Relaxed structures from a DFT study of Fe on Al's site in In3AlAs4 (P-43m)

They can include metastable forms and reference structures, such as a clean host or a free molecule. Learned potentials proposed many of the starting structures, and made any amorphous part.

A periodic cell (Al5As24FeIn18, charge -1, atomic moments summing to 3.6 μB), relaxed in r2SCAN+rVV10:
48
Lattice="-5.9727 -5.9727 5.9727 -5.9727 5.9727 5.9727 -5.9727 0 -11.9455" pbc="T T T"
As -7.395 1.426 -7.422
Al -5.971 0.009 -5.984
In -8.971 2.986 -6.016
In -8.975 -2.995 -5.949
As -10.547 -4.56 -4.573
As -7.399 -1.418 -4.547
As -10.515 1.436 -4.543
As -4.539 1.435 -4.542
In -11.917 -2.99 -3.005
In -5.973 -2.97 -2.981
In -8.961 0.009 -2.991
In -2.966 0.024 -2.971
In -11.981 2.99 -2.999
As -10.52 -1.413 -1.424
As -4.531 -1.428 -1.424
As -13.388 1.427 -1.427
As -7.398 1.439 -1.434
As -10.52 4.543 -1.439
In -8.961 -2.975 -0.003
Al -11.958 0.009 0.005
Al -5.964 0.009 -0.003
In -8.96 2.996 -0.003
As -13.389 -1.431 1.422
As -7.401 -1.416 1.423
As -10.52 1.44 1.432
As -4.531 1.429 1.425
As -7.401 4.54 1.437
In -11.946 -2.97 2.978
In -6.001 -2.991 3
In -14.952 0.024 2.967
In -8.959 0.009 2.988
In -2.969 -0.036 2.965
In -5.934 2.993 2.998
As -10.522 -1.416 4.545
As -4.543 -1.428 4.542
As -13.381 1.435 4.539
As -7.403 1.437 4.54
As -7.371 -4.561 4.57
As -4.583 4.565 4.583
In -8.945 -2.996 5.942
Fe -5.977 -5.965 5.976
Al -11.952 0.008 5.983
Al -5.975 0.001 5.973
In -8.95 2.983 6.009
As -7.406 -1.429 7.402
As -10.524 1.424 7.418
As -7.369 4.558 7.366
In -8.979 -0.038 8.978

A periodic cell (Al5As24FeIn18, charge +1), relaxed in r2SCAN+rVV10:
48
Lattice="-5.9727 -5.9727 5.9727 -5.9727 5.9727 5.9727 -5.9727 0 -11.9455" pbc="T T T"
In -8.936 0.02 -8.966
As -7.413 1.456 -7.391
In -8.977 -3.007 -5.994
Al -5.988 0.003 -5.954
In -8.992 3.021 -5.96
As -10.628 -4.655 -4.656
As -7.428 -1.448 -4.545
As -10.512 1.43 -4.543
As -4.529 1.425 -4.526
In -11.961 -3.007 -3.014
In -8.95 0.001 -2.976
In -2.974 -0.017 -2.965
In -11.92 3.021 -3.018
In -5.97 2.985 -2.985
As -10.512 -1.455 -1.453
As -13.376 1.451 -1.46
As -4.557 -1.42 -1.418
As -7.396 1.431 -1.42
As -10.525 4.563 -1.424
In -8.959 -2.998 -0.004
Al -11.942 0.001 -0.032
Al -5.979 0.004 0.032
Fe -0.007 0.006 0.005
In -8.961 2.987 -0.003
As -1.333 -1.313 1.325
As -7.407 -1.456 1.45
As -13.363 -1.423 1.417
As -10.521 1.43 1.419
As -7.397 4.561 1.421
As -4.545 1.453 1.46
In -5.958 -3.006 3.009
In -14.945 -0.019 2.96
In -8.968 -0.001 2.973
In -11.947 2.986 2.981
In -5.998 3.024 3.014
As -10.491 -1.447 4.542
As -4.535 -1.426 4.535
As -13.39 1.424 4.519
As -7.406 1.43 4.54
As -7.291 -4.654 4.653
In -8.939 -3.009 5.989
Al -11.933 0.001 5.952
Al -5.975 0.007 5.973
In -8.93 3.018 5.953
As -7.414 -1.424 7.411
As -10.51 1.453 7.391
In -8.984 0.021 8.963
As -10.625 -1.303 10.627

A periodic cell (Al5As24FeIn18, charge +1, atomic moments summing to 2.2 μB), relaxed in r2SCAN+rVV10:
48
Lattice="-5.9727 -5.9727 5.9727 -5.9727 5.9727 5.9727 -5.9727 0 -11.9455" pbc="T T T"
As -7.408 1.43 -7.417
In -8.949 -3.006 -5.997
Al -5.98 0.009 -5.974
In -8.956 3.001 -5.994
As -10.558 -4.602 -4.619
As -7.414 -1.432 -4.558
As -10.509 1.452 -4.553
As -4.541 1.435 -4.535
In -11.948 -3.023 -3.018
In -5.976 -2.975 -2.995
In -14.905 -0.024 -3.008
In -8.957 0.003 -2.988
In -3.006 -0.016 -2.974
In -11.933 3.025 -3.02
As -10.519 -1.444 -1.451
As -13.368 1.441 -1.469
As -4.56 -1.427 -1.411
As -16.503 -1.339 -1.378
As -7.4 1.433 -1.428
As -10.517 4.564 -1.439
In -8.963 -2.987 -0.004
Al -11.939 0.015 -0.025
Al -5.983 0.01 0.026
In -8.956 2.994 -0.003
As -13.362 -1.426 1.406
As -1.421 -1.335 1.388
As -10.514 1.435 1.425
As -7.397 4.566 1.441
As -7.403 -1.451 1.45
As -4.555 1.442 1.462
In -11.943 -2.974 2.989
In -5.971 -3.024 3.016
In -14.913 -0.019 2.969
In -8.962 0.002 2.985
In -3.015 -0.014 3.007
In -5.974 3.024 3.015
As -13.382 1.438 4.53
As -7.406 1.452 4.549
As -7.373 -4.6 4.629
As -10.512 -1.424 4.554
As -4.563 -1.445 4.561
In -8.976 -3.002 5.985
Al -11.943 0.015 5.972
Al -5.976 0.016 5.974
In -8.958 3.004 5.982
Fe -5.976 5.955 5.972
As -7.387 -1.446 7.384
As -10.508 1.431 7.421

A periodic cell (Al5As24FeIn18, charge +1, atomic moments summing to 3.6 μB), relaxed in r2SCAN+rVV10:
48
Lattice="-5.9727 -5.9727 5.9727 -5.9727 5.9727 5.9727 -5.9727 0 -11.9455" pbc="T T T"
As -7.374 -1.328 -10.535
As -7.436 1.439 -7.393
In -8.954 -3.031 -5.989
Al -5.999 0.003 -5.966
In -8.966 3.036 -5.964
As -10.548 -4.631 -4.567
As -7.426 -1.45 -4.551
As -4.565 1.445 -4.555
As -10.519 1.456 -4.558
In -11.953 -3.027 -2.992
In -5.967 -2.979 -2.993
In -8.961 0.009 -3.002
In -3.023 0.003 -3.016
In -11.907 3.03 -2.992
As -10.512 -1.443 -1.459
As -13.359 1.434 -1.467
As -4.56 -1.408 -1.428
As -7.407 1.427 -1.435
As -10.51 4.572 -1.415
In -8.963 -2.981 -0.003
Al -11.924 0.006 -0.018
Al -5.996 0 0.018
Fe -0.004 -0.003 0.002
In -8.956 2.982 -0.003
As -13.359 -1.406 1.425
As -10.507 1.431 1.432
As -7.406 4.573 1.416
As -7.411 -1.448 1.458
As -4.568 1.434 1.46
In -11.951 -2.976 2.989
In -5.968 -3.028 2.99
In -14.895 0.002 3.011
In -8.957 0.008 2.998
In -3.029 -0.005 3.021
In -6.002 3.03 2.985
As -7.381 -4.631 4.575
As -4.567 -1.467 4.566
As -10.497 -1.443 4.55
As -13.358 1.448 4.551
As -7.395 1.456 4.554
In -8.968 -3.03 5.979
Al -11.923 0.008 5.964
Al -5.974 0.009 5.975
In -8.947 3.035 5.953
As -7.384 -1.467 7.378
As -10.482 1.439 7.399
In -8.92 -0.018 8.921
As -10.554 -1.33 10.545

A periodic cell (Al5As24FeIn18, charge +3, atomic moments summing to 2.3 μB), relaxed in r2SCAN+rVV10:
48
Lattice="-5.9727 -5.9727 5.9727 -5.9727 5.9727 5.9727 -5.9727 0 -11.9455" pbc="T T T"
In -8.97 0.022 -8.94
As -7.406 1.441 -7.406
In -8.941 -2.982 -5.995
Al -5.986 0.005 -5.959
In -8.965 2.994 -5.944
As -10.571 -4.617 -4.603
As -7.41 -1.434 -4.537
As -10.511 1.432 -4.544
As -4.546 1.439 -4.545
In -11.965 -2.984 -2.985
In -8.94 -0.002 -2.968
In -3.024 -0.027 -3.002
In -11.896 2.995 -2.986
In -5.974 2.983 -2.986
As -10.503 -1.442 -1.441
As -4.561 -1.414 -1.412
As -13.384 1.438 -1.447
As -7.395 1.438 -1.423
As -10.521 4.574 -1.426
In -8.959 -3.001 -0.006
Al -11.933 0.007 -0.025
Al -5.99 0.009 0.025
Fe -0.01 0.008 0.007
In -8.959 2.985 -0.005
As -13.361 -1.416 1.409
As -7.415 -1.445 1.438
As -1.371 -1.356 1.367
As -10.518 1.437 1.419
As -4.54 1.44 1.448
As -7.398 4.574 1.426
In -5.955 -2.984 2.98
In -14.898 -0.03 2.995
In -8.977 -0.004 2.964
In -11.94 2.982 2.981
In -6.021 2.996 2.982
As -10.508 -1.432 4.534
As -4.549 -1.446 4.55
As -13.372 1.437 4.535
As -7.407 1.431 4.542
As -7.35 -4.618 4.601
In -8.954 2.993 5.937
In -8.978 -2.984 5.991
Al -11.934 0.004 5.955
Al -5.973 0.01 5.973
As -7.4 -1.443 7.394
As -10.517 1.438 7.408
In -8.948 0.021 8.937
As -10.593 -1.341 10.592

A periodic cell (Al5As24FeIn18, charge -3, atomic moments summing to 2.2 μB), relaxed in r2SCAN+rVV10:
48
Lattice="-5.9727 -5.9727 5.9727 -5.9727 5.9727 5.9727 -5.9727 0 -11.9455" pbc="T T T"
As -10.532 -1.449 -7.379
As -7.386 1.415 -7.447
In -8.965 2.987 -6.059
Al -5.963 0.022 -5.991
In -9.02 -3.032 -5.891
As -10.615 -4.67 -4.647
As -7.403 -1.392 -4.555
As -10.523 1.459 -4.549
As -4.529 1.452 -4.549
In -11.862 -3.03 -3.05
In -5.982 -2.933 -2.969
In -14.935 -0.068 -2.973
In -8.975 0.024 -2.991
In -12.025 3.002 -2.999
In -2.945 0.072 -2.941
As -16.517 -1.389 -1.394
As -10.543 -1.389 -1.418
As -4.523 -1.418 -1.41
As -13.404 1.433 -1.409
As -7.393 1.455 -1.446
As -10.517 4.548 -1.449
In -8.961 -2.925 -0.003
Al -11.967 0.028 0.013
Al -5.957 0.024 -0.009
In -8.963 3.007 -0.002
As -13.398 -1.422 1.412
As -7.381 -1.393 1.423
As -1.401 -1.388 1.392
As -4.516 1.432 1.406
As -10.529 1.458 1.449
As -7.408 4.545 1.448
In -14.974 0.068 2.938
In -6.047 -3.028 3.043
In -11.939 -2.938 2.97
In -2.986 -0.071 2.966
In -8.949 0.023 2.991
In -5.894 3.001 2.996
As -13.393 1.452 4.547
As -7.397 1.457 4.547
As -7.291 -4.669 4.638
As -10.522 -1.392 4.555
In -8.895 -3.034 5.88
Al -11.964 0.022 5.99
Al -5.976 -0.012 5.974
Fe -5.972 5.863 5.97
In -8.952 2.989 6.053
As -7.387 -1.456 7.38
As -10.533 1.417 7.438

A periodic cell (Al5As24FeIn18, charge -2, atomic moments summing to 2.7 μB), relaxed in r2SCAN+rVV10:
48
Lattice="-5.9727 -5.9727 5.9727 -5.9727 5.9727 5.9727 -5.9727 0 -11.9455" pbc="T T T"
As -7.398 1.425 -7.428
Al -5.972 0.007 -5.995
In -8.985 2.996 -6.045
In -8.997 -3.011 -5.928
As -10.576 -4.6 -4.601
As -7.399 -1.418 -4.55
As -4.543 1.432 -4.55
As -10.521 1.447 -4.545
In -11.898 -3.007 -3.023
In -5.971 -2.966 -2.975
In -14.956 -0.061 -2.96
In -8.968 0.012 -2.998
In -2.953 0.053 -2.961
In -12.013 3.002 -3.009
As -10.528 -1.409 -1.423
As -4.52 -1.428 -1.428
As -13.394 1.427 -1.423
As -7.398 1.436 -1.436
As -10.517 4.541 -1.447
In -8.962 -2.968 -0.002
Al -11.969 0.009 0.01
Al -5.952 0.009 -0.009
Fe -0.002 0.002 -0.001
In -8.961 3 -0.004
As -13.4 -1.432 1.426
As -7.394 -1.412 1.422
As -10.52 1.438 1.434
As -4.525 1.427 1.422
As -7.403 4.537 1.444
In -11.947 -2.967 2.972
In -6.019 -3.008 3.019
In -2.963 -0.062 2.957
In -8.95 0.012 2.995
In -14.964 0.054 2.957
In -5.905 3.003 3.007
As -10.522 -1.415 4.548
As -4.548 -1.43 4.548
As -13.378 1.434 4.548
As -7.399 1.447 4.544
As -7.343 -4.6 4.598
As -4.601 4.599 4.601
In -8.924 -3.012 5.921
Al -11.952 0.007 5.994
Al -5.975 0 5.974
In -8.938 2.995 6.04
As -7.349 4.594 7.345
As -7.401 -1.433 7.397
As -10.522 1.424 7.424

A periodic cell (Al5As24FeIn18, atomic moments summing to 4.2 μB), relaxed in r2SCAN+rVV10:
48
Lattice="-5.9727 -5.9727 5.9727 -5.9727 5.9727 5.9727 -5.9727 0 -11.9455" pbc="T T T"
As -7.403 1.431 -7.41
In -8.964 -2.99 -5.966
Al -5.976 0.005 -5.973
In -8.967 2.991 -5.988
As -10.543 -4.565 -4.568
As -7.402 -1.429 -4.542
As -10.515 1.435 -4.545
As -4.543 1.437 -4.541
In -11.94 -2.988 -2.994
In -5.966 -2.978 -2.982
In -8.957 0.005 -2.99
In -2.984 0.008 -2.982
In -11.949 2.992 -2.991
As -10.514 -1.425 -1.433
As -4.54 -1.422 -1.421
As -13.383 1.433 -1.435
As -7.402 1.435 -1.432
As -10.518 4.551 -1.431
In -8.96 -2.983 -0.003
Al -11.948 0.007 -0.005
Al -5.974 0.007 0.005
Fe -0.003 0.002 0.002
In -8.96 2.991 -0.003
As -13.38 -1.424 1.42
As -7.406 -1.427 1.431
As -10.516 1.436 1.429
As -4.537 1.434 1.433
As -7.403 4.549 1.43
In -11.953 -2.977 2.98
In -5.978 -2.988 2.991
In -14.937 0.008 2.978
In -8.962 0.004 2.986
In -2.982 -0.014 2.98
In -5.969 2.993 2.988
As -10.518 -1.427 4.54
As -4.543 -1.431 4.545
As -13.376 1.436 4.538
As -7.403 1.434 4.541
As -7.375 -4.566 4.565
As -4.58 4.575 4.574
In -8.956 -2.991 5.961
Al -11.946 0.004 5.973
Al -5.974 0.004 5.973
In -8.953 2.989 5.981
As -7.405 -1.431 7.399
As -10.517 1.43 7.409
As -7.371 4.569 7.373
In -8.965 -0.014 8.962

A periodic cell (Al5As24FeIn18, charge +2, atomic moments summing to 1.4 μB), relaxed in r2SCAN+rVV10:
48
Lattice="-5.9727 -5.9727 5.9727 -5.9727 5.9727 5.9727 -5.9727 0 -11.9455" pbc="T T T"
In -8.952 0.022 -8.956
As -7.402 1.448 -7.408
As -10.608 4.629 -7.307
In -8.953 -2.986 -5.994
Al -5.984 0.009 -5.96
In -8.975 2.997 -5.955
As -10.593 -4.617 -4.63
As -7.414 -1.434 -4.542
As -10.51 1.427 -4.541
As -4.537 1.434 -4.534
In -11.955 -2.988 -2.999
In -8.944 -0.002 -2.969
In -3.003 -0.028 -2.984
In -11.91 3 -3
In -5.971 2.987 -2.983
As -10.506 -1.444 -1.44
As -4.557 -1.421 -1.411
As -13.384 1.442 -1.448
As -7.395 1.437 -1.422
As -10.525 4.568 -1.429
In -8.958 -2.999 -0.004
Al -11.938 0.006 -0.025
Al -5.983 0.01 0.026
Fe -0.011 0.01 0.009
In -8.959 2.99 -0.005
As -13.364 -1.425 1.409
As -7.41 -1.447 1.437
As -10.519 1.436 1.418
As -7.396 4.567 1.428
As -4.538 1.447 1.45
In -5.963 -2.989 2.993
In -14.917 -0.03 2.978
In -8.973 -0.005 2.964
In -11.943 2.987 2.977
In -6.007 3.004 3
As -10.504 -1.433 4.538
As -4.54 -1.436 4.539
As -13.381 1.434 4.526
As -7.41 1.425 4.538
As -7.326 -4.617 4.627
In -8.948 2.991 5.948
In -8.963 -2.988 5.989
Al -11.937 0.005 5.956
Al -5.973 0.008 5.972
As -7.329 4.613 7.32
As -7.409 -1.432 7.406
As -10.521 1.441 7.408
In -8.967 0.021 8.952

A periodic cell (Al5As24FeIn18, charge +2, atomic moments summing to 3 μB), relaxed in r2SCAN+rVV10:
48
Lattice="-5.9727 -5.9727 5.9727 -5.9727 5.9727 5.9727 -5.9727 0 -11.9455" pbc="T T T"
As -7.421 1.438 -7.405
In -8.947 -3.008 -6.002
Al -5.993 0.01 -5.969
In -8.962 3.003 -5.966
As -10.558 -4.599 -4.586
As -7.419 -1.438 -4.553
As -10.515 1.448 -4.551
As -4.552 1.44 -4.546
In -11.961 -3.013 -2.994
In -5.97 -2.978 -2.993
In -8.951 0.001 -2.983
In -3.02 -0.019 -3.005
In -11.911 3.008 -2.994
As -13.376 1.435 -1.465
As -10.516 -1.44 -1.446
As -4.554 -1.416 -1.416
As -16.519 -1.339 -1.395
As -7.397 1.433 -1.429
As -10.521 4.571 -1.427
In -8.962 -2.987 -0.003
Al -11.937 0.015 -0.022
Al -5.983 0.009 0.023
In -8.956 2.987 -0.004
As -13.366 -1.414 1.411
As -7.406 -1.445 1.447
As -1.411 -1.338 1.407
As -10.515 1.435 1.426
As -7.394 4.572 1.429
As -4.55 1.434 1.458
In -11.946 -2.975 2.988
In -5.958 -3.014 2.991
In -14.9 -0.02 2.997
In -8.968 -0.001 2.981
In -3.018 -0.004 3.019
In -5.995 3.007 2.986
As -13.372 1.443 4.54
As -7.4 1.448 4.546
As -7.373 -4.602 4.596
As -4.567 -1.453 4.562
As -10.507 -1.43 4.553
In -8.976 -3.009 5.991
Al -11.931 0.017 5.966
Al -5.976 0.01 5.974
In -8.95 3.004 5.954
Fe -5.976 5.96 5.975
As -7.386 -1.451 7.382
As -10.496 1.437 7.41
In -8.929 -0.015 8.923

A periodic cell (Al11As48FeIn36, charge +1, atomic moments summing to 3.6 μB), relaxed in r2SCAN+rVV10:
96
Lattice="5.9727 11.9455 5.9727 5.9727 5.9727 -11.9455 -5.9727 11.9455 -5.9727" pbc="T T T"
As 1.394 19.31 -16.518
In 2.984 11.958 -14.929
In -0.008 14.936 -14.929
In 2.982 17.932 -14.931
As 4.548 13.367 -13.367
As 1.428 16.488 -13.377
As 4.548 19.34 -13.366
As 4.546 25.32 -13.368
In 2.992 8.964 -11.956
Al -0.004 11.948 -11.934
Al 5.974 11.938 -11.938
In 2.988 14.931 -11.945
Al 0.004 17.908 -11.938
Al 5.973 17.909 -11.939
In 2.989 20.903 -11.944
Al 5.972 23.888 -11.941
Fe 5.973 29.849 -11.939
As 4.543 10.51 -10.513
As 1.426 13.374 -10.513
As 7.397 13.376 -10.518
As -1.433 16.487 -10.507
As 4.537 16.489 -10.511
As 1.424 19.347 -10.518
As 7.395 19.352 -10.519
As 4.537 22.467 -10.513
As 7.396 25.323 -10.517
In 2.994 5.99 -8.963
In 0.003 8.964 -8.957
In 5.982 8.958 -8.96
In 2.987 11.948 -8.955
In 8.957 11.957 -8.956
In 5.973 14.934 -8.957
In 2.983 17.924 -8.956
In 8.959 17.939 -8.954
In 5.968 20.907 -8.956
In 2.981 23.895 -8.958
In -2.996 11.961 -8.946
In -0.003 14.932 -8.949
As 4.556 7.394 -7.399
As 1.433 10.514 -7.401
As 7.407 10.516 -7.403
As -1.432 13.367 -7.385
As 4.551 13.369 -7.4
As 1.429 16.49 -7.399
As 7.405 16.495 -7.403
As 4.546 19.346 -7.397
As 10.553 19.304 -7.36
As 1.424 22.46 -7.404
As 7.397 22.467 -7.401
As 4.533 25.316 -7.392
In 2.983 2.992 -5.964
Al 0.006 5.975 -5.971
In 2.991 8.96 -5.971
Al 0.001 11.935 -5.963
Al 5.974 11.938 -5.972
In -2.992 14.931 -5.957
In 2.985 14.926 -5.974
In 8.96 14.938 -5.97
Al -0.005 17.911 -5.966
Al 5.97 17.912 -5.97
In 2.982 20.904 -5.975
As 10.539 16.505 -4.567
As 7.405 19.347 -4.555
As 1.428 7.401 -4.542
As -1.437 10.515 -4.54
As 4.541 10.517 -4.539
As 1.423 13.375 -4.546
As 7.397 13.376 -4.545
As -1.435 16.488 -4.533
As 4.537 16.487 -4.544
As 1.424 19.349 -4.544
As 4.528 22.46 -4.533
In -0.015 2.991 -2.975
In 2.985 5.976 -2.98
In -0.004 8.958 -2.98
In 5.967 8.953 -2.984
In 2.983 11.952 -2.985
In -0.003 14.929 -2.979
In 5.965 14.931 -2.986
In 2.982 17.922 -2.985
In -0.003 20.911 -2.981
As 1.427 4.537 -1.424
As 4.542 7.396 -1.418
As 1.428 10.517 -1.431
As 4.544 13.373 -1.423
As 1.427 16.494 -1.43
As 7.407 16.486 -1.439
As 4.548 19.343 -1.433
As 1.398 22.478 -1.4
In 2.984 8.961 0.003
Al 5.97 11.939 0.001
In 2.984 14.935 0.001
In 2.984 20.908 -0.004
As 4.537 10.522 1.436
As 7.385 13.373 1.437
As 4.54 16.493 1.43

A periodic cell (Al11As48FeIn36, charge -1, atomic moments summing to 3.6 μB), relaxed in r2SCAN+rVV10:
96
Lattice="5.9727 11.9455 5.9727 5.9727 5.9727 -11.9455 -5.9727 11.9455 -5.9727" pbc="T T T"
As 1.426 16.489 -13.384
In 2.979 14.932 -11.955
Al -0.002 17.913 -11.953
In 2.989 20.907 -11.946
As 4.547 10.503 -10.519
As 1.431 13.369 -10.516
As -1.431 16.487 -10.518
As 4.545 16.482 -10.519
As 1.426 19.344 -10.52
As 4.548 22.467 -10.516
In 6.002 8.941 -8.973
In 2.993 11.934 -8.965
In -0.011 14.919 -8.959
In 5.983 14.934 -8.953
In 2.988 17.916 -8.962
In 5.977 20.906 -8.959
In 2.985 23.893 -8.955
In 8.949 23.896 -8.965
In 5.941 26.89 -8.973
As 4.545 7.397 -7.411
As 1.426 10.515 -7.401
As 7.399 10.521 -7.398
As -1.442 13.37 -7.401
As 4.545 13.371 -7.402
As 1.427 16.482 -7.407
As 7.415 16.488 -7.401
As 4.551 19.34 -7.402
As 10.531 19.32 -7.374
As 1.427 22.459 -7.398
As 7.397 22.468 -7.4
As 4.544 25.318 -7.394
In 2.988 8.949 -5.982
Al -0.012 11.94 -5.976
Al 5.967 11.938 -5.968
In 2.987 14.929 -5.971
Al 0.008 17.917 -5.977
Al 5.989 17.913 -5.972
In 2.995 20.902 -5.973
In 8.971 20.89 -6.006
Al 5.973 23.889 -5.974
In -2.997 14.919 -5.941
In 8.968 14.939 -5.938
As -4.558 13.351 -4.568
As 10.525 16.507 -4.564
As 4.558 22.459 -4.55
As 1.426 7.401 -4.543
As -1.441 10.517 -4.546
As 4.536 10.511 -4.542
As 1.422 13.37 -4.546
As 7.389 13.364 -4.542
As -1.421 16.498 -4.549
As 4.549 16.489 -4.546
As 1.431 19.344 -4.549
As 7.416 19.342 -4.545
In 2.976 5.962 -2.983
In -0.013 8.961 -2.992
In 5.971 8.955 -2.985
In 2.982 11.946 -2.983
In -3 11.977 -2.999
In -0.004 14.934 -2.986
In 5.975 14.93 -2.98
In -2.977 17.924 -2.98
In 2.992 17.92 -2.986
In 8.967 17.882 -2.995
In 0.031 20.917 -2.971
In 5.98 20.893 -2.993
In 2.978 23.853 -2.979
As 1.425 4.53 -1.426
As -1.429 7.396 -1.428
As 4.54 7.395 -1.43
As 1.426 10.509 -1.427
As -1.424 13.371 -1.423
As 4.544 13.37 -1.424
As 1.427 16.493 -1.428
As 7.395 16.488 -1.416
As 4.556 19.338 -1.427
As -1.427 19.359 -1.426
As 1.42 22.479 -1.408
Al -0.001 5.96 0
In 2.992 8.96 0.009
Al -0.001 11.941 0
Al 5.973 11.941 0.012
In 2.983 14.933 0.002
In 8.949 14.922 0.008
Al 0.002 17.929 0.002
Al 5.971 17.911 0.006
In 2.978 20.913 -0.034
Fe 0.001 23.88 0.002
As 1.427 7.396 1.428
As 4.545 10.516 1.44
As 1.421 13.37 1.422
As 7.398 13.368 1.443
As 4.542 16.491 1.431
As 1.427 19.36 1.428
In 2.999 11.979 2.999
In 5.94 14.913 3.004

A periodic cell (Al11As48FeIn36, atomic moments summing to 4.3 μB), relaxed in r2SCAN+rVV10:
96
Lattice="5.9727 11.9455 5.9727 5.9727 5.9727 -11.9455 -5.9727 11.9455 -5.9727" pbc="T T T"
As 1.425 16.49 -13.376
Al 0.001 11.944 -11.944
In 2.985 14.931 -11.949
Al -0.001 17.916 -11.946
In 2.986 20.905 -11.945
As 4.546 10.513 -10.519
As 1.427 13.373 -10.517
As -1.43 16.489 -10.517
As 4.544 16.488 -10.518
As 1.427 19.345 -10.518
As 4.543 22.465 -10.516
In 0.003 8.956 -8.961
In 5.981 8.953 -8.965
In 2.988 11.943 -8.962
In -0.004 14.929 -8.958
In 5.976 14.933 -8.958
In 2.984 17.917 -8.96
In 5.971 20.905 -8.959
In 2.984 23.89 -8.957
In 5.962 26.881 -8.964
As 4.546 7.398 -7.406
As 1.428 10.516 -7.402
As 7.401 10.517 -7.401
As -1.433 13.371 -7.4
As 4.545 13.373 -7.403
As 1.425 16.488 -7.401
As 7.405 16.491 -7.398
As 4.544 19.344 -7.402
As 1.426 22.459 -7.4
As 7.402 22.463 -7.402
As 4.543 25.318 -7.398
In 2.984 2.983 -5.968
Al 0 5.971 -5.971
In 2.987 8.956 -5.977
Al -0.001 11.944 -5.974
Al 5.972 11.944 -5.973
In -2.992 14.925 -5.964
In 2.985 14.93 -5.974
In 8.964 14.936 -5.963
Al -0.001 17.917 -5.973
Al 5.974 17.916 -5.972
In 2.988 20.903 -5.973
In 8.964 20.899 -5.981
As -4.568 13.35 -4.566
As 10.538 16.51 -4.566
As 1.426 7.401 -4.544
As -1.432 10.518 -4.548
As 4.543 10.515 -4.548
As 1.426 13.373 -4.545
As 7.399 13.373 -4.543
As -1.43 16.49 -4.544
As 4.545 16.486 -4.547
As 1.428 19.346 -4.545
As 7.406 19.343 -4.546
As 4.546 22.46 -4.544
In -2.99 5.977 -2.989
In 2.983 5.97 -2.985
In -0.005 8.959 -2.988
In 5.97 8.957 -2.987
In 2.985 11.944 -2.988
In -2.993 11.952 -2.992
In 0 14.932 -2.986
In 5.972 14.931 -2.984
In 2.988 17.918 -2.989
In 8.964 17.907 -2.991
In 0.009 20.91 -2.982
In 2.981 23.88 -2.981
As 1.426 4.54 -1.426
As -1.429 7.399 -1.428
As 4.542 7.4 -1.427
As 1.427 10.515 -1.428
As -1.429 13.373 -1.428
As 4.543 13.371 -1.428
As 1.429 16.492 -1.429
As 7.401 16.488 -1.426
As 4.546 19.345 -1.429
As -1.426 19.352 -1.425
As 1.406 22.483 -1.406
Al 0 5.97 0.001
In 2.987 8.96 0.003
Al 0 11.942 0.001
Al 5.973 11.943 0.001
In 2.986 14.931 -0.001
Al 0 17.918 0
In 2.981 20.908 -0.01
As 1.428 7.4 1.429
As 4.546 10.519 1.431
As 1.427 13.374 1.429
As 7.398 13.37 1.434
As 4.542 16.491 1.429
As 1.424 19.351 1.425
In 2.988 5.977 2.989
In 2.992 11.954 2.992
In 5.963 14.927 2.992
As 4.567 13.351 4.568
Fe 5.972 11.942 5.973

A periodic cell (Al5As24FeIn18, charge +1, net moment 4 μB), relaxed in HSE06:
48
Lattice="-5.9727 -5.9727 5.9727 -5.9727 5.9727 5.9727 -5.9727 0 -11.9455" pbc="T T T"
As -7.423 1.433 -7.399
In -8.956 -3.007 -5.989
Al -5.989 0.002 -5.969
In -8.955 3.012 -5.967
As -4.557 1.441 -4.551
As -10.533 -4.582 -4.535
As -7.42 -1.445 -4.546
As -10.513 1.449 -4.549
In -11.953 -3 -2.981
In -8.961 0.003 -2.994
In -3.014 0.001 -3.012
In -11.906 3.012 -2.982
As -16.493 -1.388 -1.419
As -10.515 -1.433 -1.445
As -4.555 -1.42 -1.436
As -13.376 1.433 -1.45
As -7.404 1.429 -1.438
As -10.508 4.563 -1.421
In -8.965 -2.982 -0.003
Al -11.928 0.007 -0.004
Al -5.989 0.001 0.006
In -8.951 2.982 -0.003
As -13.365 -1.419 1.428
As -7.411 -1.438 1.443
As -1.437 -1.387 1.437
As -10.506 1.435 1.433
As -4.557 1.433 1.444
As -7.402 4.567 1.423
In -11.946 -2.979 2.988
In -5.974 -3.003 2.978
In -14.9 0 3.002
In -8.957 0.005 2.993
In -3.019 0.005 3.01
In -11.943 2.988 2.978
In -5.989 3.015 2.974
As -10.504 -1.435 4.546
As -13.368 1.446 4.546
As -7.396 1.453 4.545
As -7.409 -4.581 4.555
As -4.565 -1.454 4.559
In -8.957 3.012 5.948
In -8.969 -3.006 5.978
Al -11.934 0.01 5.96
Al -5.976 0.014 5.977
Fe -5.974 5.969 5.971
As -7.39 -1.452 7.384
As -10.5 1.434 7.409
In -8.927 -0.015 8.926

A periodic cell (Al5As24FeIn18, net moment 5 μB), relaxed in HSE06:
48
Lattice="-5.9727 -5.9727 5.9727 -5.9727 5.9727 5.9727 -5.9727 0 -11.9455" pbc="T T T"
As -7.403 1.434 -7.412
In -8.959 -2.987 -5.97
Al -5.974 0.005 -5.976
In -8.963 2.987 -5.983
As -10.527 -4.549 -4.552
As -7.402 -1.428 -4.542
As -10.513 1.436 -4.541
As -4.543 1.437 -4.543
In -11.942 -2.982 -2.99
In -5.97 -2.979 -2.985
In -8.958 0.002 -2.988
In -2.988 0.007 -2.986
In -11.947 2.99 -2.987
As -10.514 -1.425 -1.43
As -4.54 -1.426 -1.428
As -13.383 1.432 -1.435
As -7.404 1.437 -1.436
As -10.514 4.548 -1.434
In -8.96 -2.984 -0.003
Al -11.949 0.007 0
Al -5.973 0.007 0
Fe -0.003 0.003 0.002
In -8.96 2.989 -0.003
As -13.381 -1.428 1.426
As -7.406 -1.427 1.429
As -1.419 -1.418 1.418
As -10.514 1.437 1.433
As -4.537 1.433 1.432
As -7.407 4.546 1.433
In -11.948 -2.979 2.982
In -5.977 -2.982 2.987
In -14.932 0.007 2.983
In -8.961 0.001 2.985
In -2.987 -0.009 2.986
In -5.97 2.991 2.984
As -10.518 -1.426 4.541
As -4.544 -1.432 4.545
As -13.377 1.437 4.539
As -7.405 1.436 4.537
As -7.392 -4.55 4.55
As -4.56 4.559 4.556
In -8.961 -2.987 5.965
Al -11.948 0.005 5.975
Al -5.974 0.007 5.973
In -8.958 2.986 5.976
As -7.404 -1.432 7.399
As -10.516 1.433 7.411
In -8.96 -0.01 8.956
